Relaxed structures: R-3 Ba2BiSbO6(11-20) on P63/mmc MoSe2(0001)

2 cells of Ba2BiSbO6(11-20) on 11 of MoSe2(0001), with [2-201] along [5-4-10]; the film is strained by +3.4% and −1.8% in the plane and −0.7% along its normal. The learned potential PET-MAD placed the film on the substrate, for up to three pairs of terminations. DFT then relaxed up to 6 Å on each side of the interface, with the rest of the substrate held and the rest of the film rigid, and the same atoms of each slab alone.

The interface (24 Ba, 12 Bi, 44 Mo, 72 O, 12 Sb and 88 Se atoms), relaxed in r2SCAN+rVV10:
252
Lattice="-1.655 8.5995 0 -11.5849 -2.8665 0 0 0 56" pbc="T T F"
Se -9.925 -1.911 6.613
Se -11.58 0.955 6.613
Se -8.27 0.955 6.613
Se -4.96 0.955 6.613
Se -1.65 0.955 6.613
Se -9.925 3.822 6.613
Se -6.615 3.822 6.613
Se -3.305 3.822 6.613
Se -8.27 6.688 6.613
Se -4.96 6.688 6.613
Se -1.65 6.688 6.613
Mo -11.582 -0.956 8.267
Mo -8.272 -0.956 8.267
Mo -4.962 -0.956 8.267
Mo -9.927 1.91 8.267
Mo -6.617 1.91 8.267
Mo -3.307 1.91 8.267
Mo -11.582 4.777 8.267
Mo -8.272 4.777 8.267
Mo -4.962 4.777 8.267
Mo -1.652 4.777 8.267
Mo -3.307 7.643 8.267
Se -9.928 -1.912 9.916
Se -11.582 0.954 9.916
Se -8.273 0.954 9.916
Se -4.963 0.954 9.916
Se -1.653 0.954 9.916
Se -9.928 3.821 9.916
Se -6.617 3.821 9.916
Se -3.308 3.821 9.916
Se -8.273 6.687 9.916
Se -4.963 6.687 9.916
Se -1.653 6.687 9.916
Se -11.585 -0.955 13.201
Se -8.275 -0.956 13.201
Se -4.965 -0.955 13.201
Se -9.93 1.911 13.201
Se -6.62 1.911 13.201
Se -3.31 1.911 13.201
Se -11.585 4.777 13.201
Se -8.275 4.778 13.201
Se -4.965 4.777 13.201
Se -1.655 4.777 13.201
Se -3.31 7.644 13.201
Mo -9.93 -1.911 14.86
Mo -11.585 0.956 14.86
Mo -8.275 0.956 14.86
Mo -4.965 0.956 14.86
Mo -1.655 0.956 14.86
Mo -9.93 3.822 14.86
Mo -6.62 3.822 14.86
Mo -3.31 3.822 14.86
Mo -8.275 6.689 14.86
Mo -4.965 6.689 14.86
Mo -1.655 6.689 14.86
Se -11.585 -0.955 16.52
Se -8.275 -0.956 16.52
Se -4.965 -0.955 16.52
Se -9.93 1.911 16.52
Se -6.62 1.911 16.52
Se -3.31 1.911 16.52
Se -11.585 4.777 16.52
Se -8.275 4.778 16.52
Se -4.965 4.777 16.52
Se -1.655 4.777 16.52
Se -3.31 7.644 16.52
Se -9.93 -1.911 19.764
Se -11.585 0.956 19.764
Se -8.275 0.956 19.764
Se -4.965 0.956 19.764
Se -1.655 0.956 19.764
Se -9.93 3.822 19.764
Se -6.62 3.822 19.764
Se -3.31 3.822 19.764
Se -8.275 6.689 19.764
Se -4.965 6.689 19.764
Se -1.655 6.689 19.764
Mo -11.585 -0.955 21.423
Mo -8.275 -0.956 21.423
Mo -4.965 -0.955 21.423
Mo -9.93 1.911 21.423
Mo -6.62 1.911 21.423
Mo -3.31 1.911 21.423
Mo -11.585 4.777 21.423
Mo -8.275 4.778 21.423
Mo -4.965 4.777 21.423
Mo -1.655 4.777 21.423
Mo -3.31 7.644 21.423
Se -9.93 -1.911 23.083
Se -11.585 0.956 23.083
Se -8.275 0.956 23.083
Se -4.965 0.956 23.083
Se -1.655 0.956 23.083
Se -9.93 3.822 23.083
Se -6.62 3.822 23.083
Se -3.31 3.822 23.083
Se -8.275 6.689 23.083
Se -4.965 6.689 23.083
Se -1.655 6.689 23.083
Se -8.222 -0.934 26.344
Se -6.557 1.947 26.344
Se -1.603 4.791 26.344
Se -3.259 7.675 26.347
Se -11.533 -0.927 26.368
Se -4.916 -0.928 26.364
Se -9.894 1.949 26.352
Se -3.256 1.93 26.364
Se -11.523 4.812 26.354
Se -8.222 4.804 26.365
Se -4.918 4.809 26.359
Mo -9.872 -1.879 28.018
Mo -11.539 0.987 28.023
Mo -8.222 0.991 27.978
Mo -4.92 0.983 28.019
Mo -1.598 0.976 28.022
Mo -6.569 3.847 28.022
Mo -9.877 3.854 28.022
Mo -3.259 3.852 28.006
Mo -8.228 6.716 28.018
Mo -4.907 6.721 28.016
Mo -1.599 6.706 27.988
Se -8.22 -0.894 29.649
Se -11.527 -0.925 29.685
Se -4.913 -0.929 29.679
Se -9.866 1.932 29.668
Se -6.587 1.93 29.661
Se -3.257 1.942 29.673
Se -11.545 4.804 29.668
Se -8.219 4.805 29.685
Se -4.908 4.808 29.669
Se -1.616 4.808 29.663
Se -3.231 7.654 29.65
O -2.782 -0.556 32.335
O -11.676 1.697 32.297
O -5.917 3.247 32.306
O -10.203 6.474 32.324
Bi -0.966 -0.152 33.164
Ba -9.94 -0.13 33.234
Bi -8.402 6.9 33.167
Ba -4.211 1.326 33.251
Ba -10.838 4.179 33.268
Ba -4.986 5.674 33.276
O -6.986 0.824 33.395
O -1.191 2.214 33.443
Sb -7.293 2.793 33.524
Sb -1.495 4.206 33.517
O -2.07 6.139 33.55
O -7.883 4.731 33.63
O -9.103 2.341 34.09
O -3.304 3.764 34.088
O -10.5 -2.354 34.766
O -4.708 -0.926 34.769
O -7.66 -1.742 35.127
O -1.86 -0.321 35.127
O -12.089 1.523 35.182
O -6.299 2.957 35.191
O -10.513 4.379 36.12
O -4.711 5.815 36.118
Sb -9.282 -2.229 36.275
Sb -3.489 -0.793 36.277
Ba -6.764 0.524 36.285
Ba -0.968 1.963 36.295
Bi -10.13 2.104 36.328
Bi -4.34 3.537 36.329
Ba -7.664 5.03 36.377
Ba -1.872 6.464 36.356
O -9.653 -0.245 36.491
O -3.861 1.189 36.491
O -12.435 5.876 37.491
O -6.643 7.31 37.491
O -8.415 2.764 37.729
O -2.623 4.197 37.729
O -9.731 6.473 37.882
O -3.939 7.906 37.882
O -11.494 1.918 38.12
O -5.702 3.351 38.12
O -6.793 0.855 39.053
O -1 2.288 39.053
Bi -6.382 -1.475 39.309
Ba -9.716 -0.039 39.317
Bi -0.589 -0.042 39.309
Ba -3.924 1.395 39.317
Sb -7.209 2.824 39.31
Ba -10.494 4.256 39.301
Sb -1.416 4.258 39.31
Ba -4.702 5.69 39.301
O -7.625 4.794 39.566
O -1.833 6.227 39.566
O -8.712 2.293 40.504
O -2.919 3.726 40.504
O -10.484 -2.253 40.742
O -4.692 -0.819 40.742
O -11.8 1.456 40.895
O -6.008 2.89 40.895
O -7.771 -1.665 41.133
O -1.978 -0.232 41.133
O -10.517 4.438 42.066
O -4.724 5.872 42.066
Sb -9.278 -2.192 42.323
Sb -3.485 -0.759 42.323
Ba -6.77 0.673 42.314
Bi -10.105 2.108 42.322
Ba -0.978 2.107 42.314
Bi -4.313 3.541 42.322
Ba -7.648 4.978 42.33
Ba -1.855 6.411 42.33
O -9.694 -0.222 42.579
O -3.901 1.211 42.579
O -12.435 5.876 43.517
O -6.643 7.31 43.517
O -8.415 2.764 43.755
O -2.623 4.197 43.755
O -9.731 6.473 43.908
O -3.939 7.906 43.908
O -11.494 1.918 44.146
O -5.702 3.351 44.146
O -6.839 0.875 45.128
O -1.047 2.308 45.128
Bi -6.359 -1.463 45.321
Bi -0.567 -0.03 45.321
Ba -10.478 4.202 45.27
Ba -4.686 5.635 45.27
Ba -9.725 0.11 45.352
Ba -3.932 1.543 45.352
Sb -7.207 2.857 45.364
Sb -1.414 4.29 45.364
O -7.627 4.842 45.535
O -1.835 6.275 45.535
O -10.171 -2.322 46.447
O -4.378 -0.889 46.447
O -8.832 2.37 46.509
O -3.039 3.803 46.509
O -11.794 1.534 46.883
O -6.001 2.967 46.883
O -7.381 -1.689 47.565
O -1.589 -0.256 47.565
O -10.233 4.518 48.047
O -4.44 5.951 48.047
Sb -9.196 -2.149 48.127
Sb -3.404 -0.716 48.127
O -9.504 -0.168 48.224
O -3.712 1.265 48.224
Ba -6.511 0.759 48.419
Ba -0.718 2.192 48.419
Ba -7.339 5.014 48.368
Ba -1.546 6.447 48.368
Bi -9.724 2.281 48.487
Bi -3.932 3.715 48.487
O -10.584 -2.571 49.344
O -4.791 -1.138 49.344
O -7.942 2.678 49.37
O -2.149 4.112 49.37

The strained slab of R-3 Ba2BiSbO6(11-20) alone (24 Ba, 12 Bi, 72 O and 12 Sb atoms), relaxed in r2SCAN+rVV10:
120
Lattice="-1.655 8.5995 0 -11.5849 -2.8665 0 0 0 30.24" pbc="T T F"
O -8.545 -2.037 6.591
O -2.753 -0.604 6.591
O -11.703 1.752 6.587
O -5.91 3.186 6.587
Bi -6.759 -1.639 7.459
Bi -0.967 -0.205 7.459
Ba -9.972 -0.117 7.548
Ba -4.179 1.317 7.548
Ba -10.804 4.223 7.576
Ba -5.011 5.656 7.576
O -6.976 0.805 7.743
O -1.183 2.238 7.743
Sb -7.283 2.79 7.821
Sb -1.491 4.223 7.821
O -7.872 4.73 7.896
O -2.08 6.163 7.896
O -9.099 2.343 8.379
O -3.306 3.776 8.379
O -10.489 -2.353 9.067
O -4.696 -0.919 9.067
O -7.655 -1.745 9.426
O -1.863 -0.311 9.426
O -12.083 1.535 9.491
O -6.291 2.969 9.491
O -10.505 4.384 10.419
O -4.712 5.817 10.419
Sb -9.276 -2.223 10.578
Sb -3.484 -0.79 10.578
Ba -6.758 0.531 10.588
Ba -0.965 1.964 10.588
Bi -10.128 2.107 10.63
Bi -4.336 3.541 10.63
Ba -7.661 5.035 10.666
Ba -1.869 6.468 10.666
O -9.649 -0.241 10.794
O -3.856 1.192 10.794
O -12.429 5.881 11.794
O -6.636 7.314 11.794
O -8.409 2.769 12.031
O -2.616 4.202 12.031
O -9.725 6.478 12.185
O -3.932 7.911 12.185
O -11.488 1.923 12.422
O -5.695 3.356 12.422
O -6.786 0.86 13.356
O -0.994 2.293 13.356
Bi -6.375 -1.471 13.612
Ba -9.71 -0.034 13.62
Bi -0.583 -0.037 13.612
Ba -3.918 1.399 13.62
Sb -7.202 2.829 13.613
Ba -10.487 4.261 13.604
Sb -1.41 4.262 13.613
Ba -4.695 5.694 13.604
O -7.619 4.799 13.869
O -1.826 6.232 13.869
O -8.705 2.298 14.807
O -2.913 3.731 14.807
O -10.477 -2.248 15.045
O -4.685 -0.815 15.045
O -11.794 1.461 15.198
O -6.001 2.894 15.198
O -7.764 -1.66 15.435
O -1.972 -0.227 15.435
O -10.51 4.443 16.369
O -4.718 5.876 16.369
Sb -9.271 -2.187 16.626
Sb -3.479 -0.754 16.626
Ba -6.764 0.678 16.617
Bi -10.099 2.112 16.625
Ba -0.971 2.111 16.617
Bi -4.306 3.546 16.625
Ba -7.641 4.983 16.633
Ba -1.849 6.416 16.633
O -9.687 -0.218 16.882
O -3.895 1.216 16.882
O -12.429 5.881 17.82
O -6.636 7.314 17.82
O -8.409 2.769 18.058
O -2.616 4.202 18.058
O -9.725 6.478 18.211
O -3.932 7.911 18.211
O -11.488 1.923 18.449
O -5.695 3.356 18.449
O -6.833 0.88 19.431
O -1.04 2.313 19.431
Bi -6.353 -1.458 19.623
Bi -0.56 -0.025 19.623
Ba -10.472 4.207 19.573
Ba -4.679 5.64 19.573
Ba -9.718 0.115 19.654
Ba -3.926 1.548 19.654
Sb -7.2 2.862 19.667
Sb -1.408 4.295 19.667
O -7.621 4.847 19.837
O -1.828 6.28 19.837
O -10.164 -2.317 20.75
O -4.372 -0.884 20.75
O -8.825 2.375 20.812
O -3.033 3.808 20.812
O -11.787 1.538 21.186
O -5.995 2.972 21.186
O -7.375 -1.684 21.867
O -1.582 -0.251 21.867
O -10.226 4.523 22.349
O -4.434 5.956 22.349
Sb -9.19 -2.144 22.429
Sb -3.397 -0.711 22.429
O -9.498 -0.163 22.526
O -3.705 1.27 22.526
Ba -6.504 0.764 22.722
Ba -0.712 2.197 22.722
Ba -7.332 5.018 22.67
Ba -1.54 6.452 22.67
Bi -9.718 2.286 22.79
Bi -3.925 3.72 22.79
O -10.577 -2.566 23.647
O -4.785 -1.133 23.647
O -7.935 2.683 23.673
O -2.143 4.117 23.673

The interface (24 Ba, 12 Bi, 44 Mo, 72 O, 12 Sb and 88 Se atoms), relaxed in r2SCAN+rVV10:
252
Lattice="-1.655 8.5995 0 -11.5849 -2.8665 0 0 0 56" pbc="T T F"
Se -9.925 -1.911 6.534
Se -11.58 0.955 6.534
Se -8.27 0.955 6.534
Se -4.96 0.955 6.534
Se -1.65 0.955 6.534
Se -9.925 3.822 6.534
Se -6.615 3.822 6.534
Se -3.305 3.822 6.534
Se -8.27 6.688 6.534
Se -4.96 6.688 6.534
Se -1.65 6.688 6.534
Mo -11.582 -0.956 8.188
Mo -8.272 -0.956 8.188
Mo -4.962 -0.956 8.188
Mo -9.927 1.91 8.188
Mo -6.617 1.91 8.188
Mo -3.307 1.91 8.188
Mo -11.582 4.777 8.188
Mo -8.272 4.777 8.188
Mo -4.962 4.777 8.188
Mo -1.652 4.777 8.188
Mo -3.307 7.643 8.188
Se -9.928 -1.912 9.837
Se -11.582 0.954 9.837
Se -8.273 0.954 9.837
Se -4.963 0.954 9.837
Se -1.653 0.954 9.837
Se -9.928 3.821 9.837
Se -6.617 3.821 9.837
Se -3.308 3.821 9.837
Se -8.273 6.687 9.837
Se -4.963 6.687 9.837
Se -1.653 6.687 9.837
Se -11.585 -0.955 13.122
Se -8.275 -0.956 13.122
Se -4.965 -0.955 13.122
Se -9.93 1.911 13.122
Se -6.62 1.911 13.122
Se -3.31 1.911 13.122
Se -11.585 4.777 13.122
Se -8.275 4.778 13.122
Se -4.965 4.777 13.122
Se -1.655 4.777 13.122
Se -3.31 7.644 13.122
Mo -9.93 -1.911 14.781
Mo -11.585 0.956 14.781
Mo -8.275 0.956 14.781
Mo -4.965 0.956 14.781
Mo -1.655 0.956 14.781
Mo -9.93 3.822 14.781
Mo -6.62 3.822 14.781
Mo -3.31 3.822 14.781
Mo -8.275 6.689 14.781
Mo -4.965 6.689 14.781
Mo -1.655 6.689 14.781
Se -11.585 -0.955 16.441
Se -8.275 -0.956 16.441
Se -4.965 -0.955 16.441
Se -9.93 1.911 16.441
Se -6.62 1.911 16.441
Se -3.31 1.911 16.441
Se -11.585 4.777 16.441
Se -8.275 4.778 16.441
Se -4.965 4.777 16.441
Se -1.655 4.777 16.441
Se -3.31 7.644 16.441
Se -9.93 -1.911 19.685
Se -11.585 0.956 19.685
Se -8.275 0.956 19.685
Se -4.965 0.956 19.685
Se -1.655 0.956 19.685
Se -9.93 3.822 19.685
Se -6.62 3.822 19.685
Se -3.31 3.822 19.685
Se -8.275 6.689 19.685
Se -4.965 6.689 19.685
Se -1.655 6.689 19.685
Mo -11.585 -0.955 21.344
Mo -8.275 -0.956 21.344
Mo -4.965 -0.955 21.344
Mo -9.93 1.911 21.344
Mo -6.62 1.911 21.344
Mo -3.31 1.911 21.344
Mo -11.585 4.777 21.344
Mo -8.275 4.778 21.344
Mo -4.965 4.777 21.344
Mo -1.655 4.777 21.344
Mo -3.31 7.644 21.344
Se -9.93 -1.911 23.004
Se -11.585 0.956 23.004
Se -8.275 0.956 23.004
Se -4.965 0.956 23.004
Se -1.655 0.956 23.004
Se -9.93 3.822 23.004
Se -6.62 3.822 23.004
Se -3.31 3.822 23.004
Se -8.275 6.689 23.004
Se -4.965 6.689 23.004
Se -1.655 6.689 23.004
Se -11.552 -0.947 26.244
Se -9.901 1.904 26.249
Se -3.291 1.917 26.234
Se -11.573 4.791 26.245
Se -8.245 4.783 26.24
Se -1.623 4.786 26.248
Se -3.289 7.633 26.244
Se -8.247 -0.946 26.26
Se -4.939 -0.946 26.26
Se -6.599 1.917 26.268
Se -4.951 4.785 26.258
Mo -9.904 -1.903 27.911
Mo -11.562 0.959 27.91
Mo -8.252 0.96 27.925
Mo -4.935 0.967 27.917
Mo -1.629 0.954 27.879
Mo -9.911 3.83 27.879
Mo -6.606 3.829 27.92
Mo -3.279 3.829 27.893
Mo -8.249 6.686 27.909
Mo -4.941 6.696 27.915
Mo -1.633 6.692 27.914
Se -3.257 1.923 29.527
Se -11.574 -0.959 29.56
Se -8.242 -0.962 29.569
Se -4.942 -0.947 29.572
Se -9.913 1.938 29.559
Se -6.59 1.919 29.583
Se -11.554 4.779 29.561
Se -8.28 4.772 29.551
Se -4.933 4.779 29.571
Se -1.633 4.78 29.567
Se -3.284 7.656 29.564
O -9.987 0.061 32.139
O -4.25 1.48 32.225
O -7.227 5.364 32.218
O -1.494 6.753 32.155
Bi -8.172 0.447 32.968
Bi -2.403 1.88 32.986
Ba -10.547 -2.268 33.185
Ba -11.346 2.019 33.184
Ba -5.561 3.466 33.211
Ba -4.751 -0.829 33.267
O -7.635 -1.723 33.397
O -1.829 -0.29 33.402
O -8.318 2.977 33.354
O -2.535 4.393 33.379
Sb -8.664 4.944 33.388
Sb -2.876 6.367 33.39
O -10.474 4.502 33.953
O -4.664 5.939 34.017
O -9.144 0.32 34.85
O -11.992 -0.421 34.94
O -3.334 1.744 34.876
O -6.207 1.017 34.959
O -7.688 5.219 35.044
O -1.857 6.658 35.02
O -11.054 1.98 36.093
O -5.258 3.414 36.102
Ba -7.364 -1.335 36.243
Sb -10.602 -0.018 36.243
Ba -1.558 0.098 36.239
Ba -8.122 2.679 36.182
Ba -2.328 4.115 36.184
Sb -4.809 1.416 36.253
Bi -11.539 4.156 36.287
Bi -5.748 5.591 36.299
O -10.159 -1.974 36.398
O -4.368 -0.542 36.399
O -9.104 0.467 37.462
O -3.312 1.901 37.462
O -7.332 5.013 37.7
O -1.539 6.446 37.7
O -11.808 -0.129 37.853
O -6.016 1.304 37.853
O -10.045 4.426 38.091
O -4.253 5.859 38.091
O -7.299 -1.678 39.024
O -1.507 -0.245 39.024
Ba -10.168 -2.217 39.288
Ba -4.376 -0.784 39.288
Bi -7.711 0.653 39.28
Ba -11.046 2.087 39.272
Bi -1.918 2.086 39.28
Ba -5.253 3.521 39.272
Sb -8.538 4.953 39.281
Sb -2.746 6.386 39.281
O -8.122 2.983 39.537
O -2.33 4.416 39.537
O -12.828 4.051 40.475
O -7.036 5.484 40.475
O -9.401 -0.003 40.713
O -3.608 1.43 40.713
O -9.739 4.887 40.866
O -3.947 6.321 40.866
O -6.322 0.842 41.104
O -0.529 2.276 41.104
O -11.023 1.905 42.037
O -5.231 3.338 42.037
Ba -7.322 -1.496 42.285
Sb -10.607 -0.064 42.294
Ba -1.53 -0.063 42.285
Sb -4.815 1.37 42.294
Ba -8.099 2.799 42.301
Bi -11.434 4.236 42.293
Ba -2.307 4.232 42.301
Bi -5.642 5.669 42.293
O -10.191 -2.034 42.55
O -4.398 -0.6 42.55
O -9.104 0.467 43.488
O -3.312 1.901 43.488
O -7.332 5.013 43.726
O -1.539 6.446 43.726
O -11.808 -0.129 43.879
O -6.016 1.304 43.879
O -10.045 4.426 44.117
O -4.253 5.859 44.117
O -7.332 -1.731 45.166
O -1.54 -0.298 45.166
Ba -10.138 -2.38 45.344
Ba -4.345 -0.947 45.344
Bi -7.613 0.719 45.296
Bi -1.82 2.152 45.296
Sb -8.544 4.909 45.332
Sb -2.752 6.342 45.332
Ba -11.029 2.211 45.395
Ba -5.236 3.644 45.395
O -8.096 2.916 45.49
O -2.303 4.349 45.49
O -11.46 -0.329 46.542
O -5.667 1.104 46.542
O -7.167 5.321 46.644
O -1.374 6.755 46.644
O -10.011 4.578 46.715
O -4.219 6.011 46.715
O -8.666 0.386 47.609
O -2.873 1.82 47.609
O -9.84 -1.986 48.18
O -4.047 -0.552 48.18
Sb -10.477 -0.049 48.196
Sb -4.685 1.385 48.196
O -10.814 1.929 48.197
O -5.021 3.363 48.197
Ba -6.947 -1.456 48.375
Ba -1.154 -0.022 48.375
Ba -7.791 2.868 48.382
Ba -1.998 4.301 48.382
Bi -10.953 4.437 48.614
Bi -5.161 5.871 48.614
O -11.879 -0.445 49.41
O -6.086 0.988 49.41
O -9.153 4.823 49.457
O -3.361 6.256 49.457

The strained slab of R-3 Ba2BiSbO6(11-20) alone (24 Ba, 12 Bi, 72 O and 12 Sb atoms), relaxed in r2SCAN+rVV10:
120
Lattice="-1.655 8.5995 0 -11.5849 -2.8665 0 0 0 30.72" pbc="T T F"
O -9.993 0.068 6.707
O -4.2 1.502 6.706
O -7.277 5.328 6.732
O -1.485 6.761 6.732
Bi -8.19 0.448 7.54
Bi -2.398 1.882 7.54
Ba -10.546 -2.257 7.798
Ba -4.753 -0.823 7.798
Ba -11.353 2.018 7.775
Ba -5.561 3.451 7.775
O -7.624 -1.714 7.981
O -1.831 -0.281 7.98
O -8.314 2.968 7.97
O -2.521 4.401 7.971
Sb -8.661 4.942 7.958
Sb -2.868 6.375 7.958
O -10.47 4.507 8.531
O -4.678 5.94 8.531
O -9.145 0.314 9.426
O -3.353 1.747 9.426
O -11.99 -0.416 9.52
O -6.198 1.018 9.52
O -7.662 5.234 9.603
O -1.869 6.668 9.603
O -11.052 1.983 10.669
O -5.259 3.417 10.669
Ba -7.356 -1.328 10.808
Sb -10.6 -0.015 10.82
Ba -1.563 0.105 10.807
Sb -4.807 1.418 10.82
Ba -8.121 2.685 10.753
Ba -2.329 4.118 10.753
Bi -11.54 4.16 10.862
Bi -5.748 5.593 10.862
O -10.158 -1.973 10.969
O -4.366 -0.539 10.968
O -9.101 0.471 12.034
O -3.309 1.904 12.034
O -7.329 5.017 12.272
O -1.536 6.45 12.272
O -11.805 -0.125 12.425
O -6.013 1.308 12.425
O -10.042 4.429 12.662
O -4.25 5.862 12.662
O -7.296 -1.674 13.596
O -1.504 -0.241 13.596
Ba -11.042 2.091 13.844
Ba -5.25 3.524 13.844
Ba -10.165 -2.214 13.86
Ba -4.372 -0.78 13.86
Bi -7.707 0.656 13.852
Bi -1.915 2.09 13.852
Sb -8.535 4.956 13.853
Sb -2.743 6.39 13.853
O -8.119 2.987 14.109
O -2.326 4.42 14.109
O -12.825 4.054 15.047
O -7.032 5.487 15.047
O -9.397 0 15.285
O -3.605 1.434 15.285
O -9.736 4.891 15.438
O -3.944 6.324 15.438
O -6.318 0.846 15.675
O -0.526 2.279 15.675
O -11.02 1.909 16.609
O -5.227 3.342 16.609
Ba -7.319 -1.492 16.857
Sb -10.604 -0.06 16.866
Ba -1.526 -0.059 16.857
Sb -4.811 1.373 16.866
Ba -8.096 2.803 16.873
Bi -11.431 4.24 16.865
Ba -2.304 4.236 16.873
Bi -5.638 5.673 16.865
O -10.188 -2.03 17.122
O -4.395 -0.597 17.122
O -9.101 0.471 18.06
O -3.309 1.904 18.06
O -7.329 5.017 18.298
O -1.536 6.45 18.298
O -11.805 -0.125 18.451
O -6.013 1.308 18.451
O -10.042 4.429 18.689
O -4.25 5.862 18.689
O -7.329 -1.728 19.737
O -1.537 -0.294 19.737
Ba -10.135 -2.377 19.916
Ba -4.342 -0.943 19.916
Bi -7.609 0.722 19.867
Bi -1.817 2.155 19.867
Sb -8.541 4.912 19.904
Sb -2.749 6.346 19.904
Ba -11.025 2.214 19.966
Ba -5.233 3.648 19.966
O -8.092 2.919 20.062
O -2.3 4.352 20.062
O -11.456 -0.326 21.113
O -5.664 1.108 21.113
O -7.163 5.325 21.216
O -1.371 6.758 21.216
O -10.008 4.581 21.287
O -4.215 6.014 21.287
O -8.662 0.39 22.18
O -2.87 1.823 22.18
O -9.836 -1.982 22.751
O -4.044 -0.549 22.751
Sb -10.474 -0.045 22.768
Sb -4.681 1.388 22.768
O -10.81 1.933 22.769
O -5.018 3.366 22.769
Ba -6.943 -1.452 22.947
Ba -1.151 -0.019 22.947
Ba -7.787 2.871 22.953
Ba -1.995 4.304 22.953
Bi -10.95 4.441 23.186
Bi -5.157 5.874 23.186
O -11.875 -0.442 23.982
O -6.083 0.991 23.982
O -9.15 4.826 24.029
O -3.357 6.26 24.029
